Relaxed surfaces of GaSbTi2O8 (P2/c)

Miller indices refer to the conventional cell with roughly a = 9.1 Å, b = 5.5 Å, c = 5.0 Å, beta = 89.7°. A slab's termination, or an adsorbate's site, needn't be the most stable one. Unless it was free, the lattice is the bulk crystal's, which may come from another functional.

A (211) slab (8 Ga, 64 O, 8 Sb and 16 Ti atoms), relaxed in r2SCAN:
96
Lattice="7.4468 0 0 -0.7781 11.7608 0 0 0 25.7278" pbc="T T F"
O 2.737 2.572 7.446
O 5.955 8.432 7.386
O -0.28 10.767 7.645
O 3.703 5.042 7.718
O -0.025 1.801 7.762
O 3.198 7.681 7.805
O 0.993 4.623 8.276
Ga 2.276 6.097 8.323
Ti -0.043 8.942 8.282
O 4.344 10.509 8.254
Sb 6.628 0.189 8.355
O 4.827 1.22 8.377
Ti 4.164 3.507 8.387
O 0.58 7.123 8.396
Ti 1.399 2.79 8.571
Ti 4.554 8.378 8.598
Sb 2.772 11.597 8.943
Ga 6.898 5.626 8.95
O 5.889 4.004 9.11
O 1.838 9.869 9.161
O 1.996 0.849 9.392
O 5.304 6.718 9.427
O 3.054 3.347 9.82
O 6.403 9.165 9.792
O 2.668 6.13 10.236
O 6.831 0.157 10.256
O 0.495 2.617 10.513
O 3.855 8.519 10.512
O -0.021 5.399 10.779
O 3.333 11.304 10.783
Ga 6.414 3.704 11.019
Ti 4.401 6.526 11.056
Ti 1.096 1.045 11.229
Sb 2.393 9.557 11.193
O 5.184 2.209 11.286
O 1.027 8.111 11.277
O 4.766 4.808 11.475
O 0.707 10.662 11.508
Ti 1.433 6.085 11.633
Ga 3.511 3.287 11.693
Sb 6.803 9.228 11.693
Ti 5.647 0.541 11.83
O 2.56 1.621 12.115
O 5.901 7.494 12.105
O 1.994 4.382 12.326
O 5.318 10.273 12.306
O 3.122 6.839 12.636
O 7.289 0.95 12.673
O 6.797 3.731 13.055
O 2.739 9.603 13.092
O 4.645 0.299 13.402
O 0.543 6.168 13.422
O 4.08 3.06 13.612
O -0.04 8.947 13.622
Ti 0.992 4.139 13.897
Ga 3.129 1.393 14.035
Sb 6.505 7.213 14.035
Ti 4.429 10.357 14.095
O 5.154 5.779 14.219
O 1.095 11.633 14.252
O 1.456 2.471 14.442
Ti 5.543 3.635 14.499
Sb 3.468 6.884 14.535
O 4.834 8.33 14.451
Ga 0.225 0.977 14.709
Ti 1.46 9.916 14.671
O 2.528 5.137 14.945
O 5.882 11.042 14.949
O 6.144 2.063 15.215
O 2.007 7.923 15.215
O -0.192 4.524 15.472
O 3.193 10.311 15.492
O 3.585 1.333 15.908
O 6.905 7.276 15.936
O 4.643 3.831 16.336
O 0.558 9.723 16.301
O 0.751 0.677 16.618
O 4.023 6.572 16.566
Sb 3.089 4.844 16.785
Ga 6.41 10.815 16.778
Ti 1.307 8.063 17.129
Ti 5.24 1.89 17.157
Ti 2.475 1.174 17.341
O 5.282 9.318 17.332
O 1.813 3.46 17.351
Sb 0.011 4.491 17.372
Ti 5.905 7.499 17.446
Ga 3.585 10.344 17.404
O 5.646 0.057 17.452
O 1.517 5.932 17.474
O 2.663 8.76 17.922
O 6.664 2.88 17.966
O 2.158 11.399 18.01
O 6.141 5.674 18.083
O 3.902 2.109 18.282
O -0.093 8.01 18.342

A (010) slab (4 Ga, 32 O, 4 Sb and 8 Ti atoms), relaxed in r2SCAN:
48
Lattice="4.972 0 0 0.0441 9.1119 0 0 0 24.5438" pbc="T T F"
O 4.838 3.437 7.269
O 2.664 5.675 7.269
O 2.706 1.098 7.406
O 4.796 8.014 7.406
Ga 1.243 0 7.899
Sb 1.265 4.556 7.904
Ti 3.714 2.135 8.46
Ti 3.788 6.977 8.46
O 0.354 1.247 8.915
O 2.176 7.865 8.915
O 2.235 3.325 8.952
O 0.295 5.787 8.952
O 2.881 1.241 10.12
O 4.657 3.342 10.09
O 2.845 5.77 10.09
O 4.621 7.871 10.12
Ti 1.246 2.108 10.459
Ti 1.284 7.004 10.459
Sb 3.751 4.556 11.289
Ga 3.729 0 11.365
O 0.415 1.046 11.638
O 2.115 8.066 11.638
O 2.095 3.501 11.671
O 0.435 5.611 11.671
O 2.901 1.046 12.906
O 4.581 3.501 12.873
O 2.921 5.611 12.873
O 4.601 8.066 12.906
Ga 1.243 0 13.179
Sb 1.265 4.556 13.254
Ti 3.732 2.108 14.085
Ti 3.77 7.004 14.085
O 0.395 1.241 14.424
O 2.135 7.871 14.424
O 2.171 3.342 14.454
O 0.359 5.77 14.454
O 2.84 1.247 15.629
O 4.721 3.325 15.592
O 2.781 5.787 15.592
O 4.662 7.865 15.629
Ti 1.228 2.135 16.084
Ti 1.302 6.977 16.084
Ga 3.729 0 16.645
Sb 3.751 4.556 16.64
O 0.22 1.098 17.138
O 2.31 8.014 17.138
O 2.352 3.437 17.275
O 0.178 5.675 17.275

A (20-1) slab (8 Ga, 64 O, 8 Sb and 16 Ti atoms), relaxed in r2SCAN:
96
Lattice="5.5439 0 0 0 13.4549 0 0 0 29.4406" pbc="T T F"
O 4.064 9.321 7.17
O 3.323 6.72 8.163
O 4.123 0.702 8.316
O 0.245 7.209 8.585
Ti 3.861 8.548 8.557
O 3.472 4.024 8.877
Sb 4.624 5.592 8.938
O 0.641 11.632 8.934
O 3.311 11.264 9.005
Ga 4.605 12.51 9.009
O 0.622 4.461 9.094
Ti 3.686 2.161 9.245
O 2.189 9.008 9.777
Ti 1.901 11.084 10.038
O 2.055 2.197 10.137
O 5.007 9.032 10.216
Sb 0.954 7.632 10.37
O 4.96 2.214 10.484
Ti 1.724 4.172 10.567
O 2.132 6.114 10.727
O 4.864 6.297 10.769
O 2.133 12.956 10.827
O 4.891 13.128 10.816
Ga 0.849 0.878 10.889
O 3.4 4.179 11.767
O 3.359 10.925 11.756
O 0.608 10.805 11.924
O 0.668 4.043 12.01
Sb 4.612 9.484 12.089
Ti 3.56 12.856 12.084
Ga 4.628 2.762 12.331
Ti 3.659 5.972 12.306
O 0.666 8.145 12.289
O 3.388 8.003 12.42
O 3.38 1.277 12.588
O 0.623 1.467 12.636
O 2.107 6.021 13.484
O 2.145 12.754 13.553
O 4.86 5.868 13.655
O 4.887 12.625 13.693
Sb 0.894 11.298 13.818
Ti 1.946 1.312 13.873
Ga 0.865 4.571 13.906
Ti 1.866 7.842 13.901
O 4.892 9.959 14.01
O 2.131 9.833 14.138
O 4.868 3.291 14.172
O 2.149 3.132 14.298
O 3.394 7.843 15.142
O 3.413 1.142 15.302
O 0.676 7.684 15.268
O 0.652 1.016 15.431
Ti 3.678 3.133 15.539
Ga 4.679 6.404 15.534
Ti 3.598 9.663 15.568
Sb 4.649 13.132 15.623
O 0.656 11.805 15.748
O 0.684 5.107 15.785
O 3.399 11.676 15.887
O 3.437 4.954 15.956
O 4.921 9.508 16.804
O 2.164 9.698 16.852
O 2.155 2.972 17.02
Ti 1.885 5.003 17.134
Ga 0.916 8.213 17.109
O 4.878 2.83 17.151
Sb 0.932 1.491 17.352
O 4.876 6.931 17.43
Ti 1.984 11.574 17.356
O 4.935 0.17 17.517
O 2.185 0.05 17.685
O 2.144 6.796 17.674
Ga 4.694 10.097 18.552
O 0.653 11.301 18.624
O 3.411 11.474 18.613
O 0.68 4.678 18.672
O 3.412 4.861 18.713
Ti 3.82 6.803 18.874
O 0.584 8.761 18.956
Sb 4.59 3.343 19.07
O 0.537 1.942 19.224
O 3.489 8.778 19.304
Ti 3.643 13.346 19.403
O 3.355 1.967 19.664
Ti 1.858 8.814 20.196
O 4.922 6.514 20.346
Ga 0.939 11.92 20.432
O 2.233 13.165 20.436
Sb 0.92 5.383 20.503
O 4.903 12.798 20.507
O 2.072 6.951 20.564
Ti 1.683 2.427 20.883
O 5.299 3.766 20.856
O 1.42 10.273 21.125
O 2.221 4.255 21.278
O 1.48 1.654 22.271

A (11-1) slab (6 Ga, 48 O, 6 Sb and 12 Ti atoms), relaxed in r2SCAN:
72
Lattice="7.4468 0 0 -3.2902 9.8227 0 0 0 25.6702" pbc="T T F"
O 2.919 1.86 7.411
O 0.21 2.588 8.043
O 3.346 4.554 8.03
Ga 4.241 1.031 8.314
Ti 2.036 3.195 8.287
O 2.305 7.001 8.381
O 2.397 9.791 8.649
O 0.539 4.855 8.698
Ti -0.931 3.526 9.031
O -0.547 7.653 8.976
O 4.951 2.501 9.237
Sb 3.818 6.033 9.183
Sb 0.87 6.508 9.584
O 5.498 5.21 9.654
O 3.227 0.381 9.775
O 4.364 7.881 9.757
Ti -1.352 8.973 10.022
O 2.249 2.782 10.058
Ti 3.041 9.38 10.234
O 0.563 0.497 10.371
O 2.579 5.603 10.617
O -0.453 3.321 10.803
O 1.54 8.04 10.803
Ga 3.942 2.022 10.867
O 5.433 0.857 11.386
Ga 1.01 2.164 11.413
O 0.041 6.028 11.386
O 4.333 3.7 11.739
Ti -1.462 4.678 11.772
O -1.042 8.396 11.803
O 2.666 1.377 12.23
O 4.746 6.141 12.219
O 3.602 8.85 12.396
Ti 2.977 4.892 12.469
Sb 0.752 7.547 12.529
O 1.574 3.793 12.634
O 0.041 1.737 13.036
Sb -2.427 7.805 13.141
Ti 6.085 0.638 13.201
O 2.169 6.502 13.274
O -1.051 4.153 13.44
O 1.026 9.211 13.451
Ti 3.077 0.851 13.898
O 4.729 1.829 13.931
O -0.633 6.956 13.867
Ga 0.605 3.365 14.257
O 3.629 4.673 14.284
O -1.716 9.325 14.284
Ga 5.12 3.507 14.803
O 2.068 2.208 14.867
O 4.232 7.312 14.867
O 3.193 9.75 15.053
O 1.052 5.032 15.299
Ti 2.731 5.972 15.436
O -0.634 2.748 15.613
Ti -0.323 6.379 15.649
O -1.612 5.149 15.895
O 1.408 7.471 15.913
O 3.564 0.319 16.016
Sb -2.545 8.844 16.086
O 4.111 3.028 16.434
Sb 1.954 9.32 16.488
Ti 2.546 2.004 16.639
O -1.128 7.7 16.694
O 1.076 0.675 16.972
O 3.375 5.561 17.022
O 3.467 8.351 17.289
Ti -0.421 2.335 17.383
Ga 4.821 4.498 17.356
O 5.716 0.976 17.64
O 1.405 2.942 17.627
O 6.143 3.67 18.259
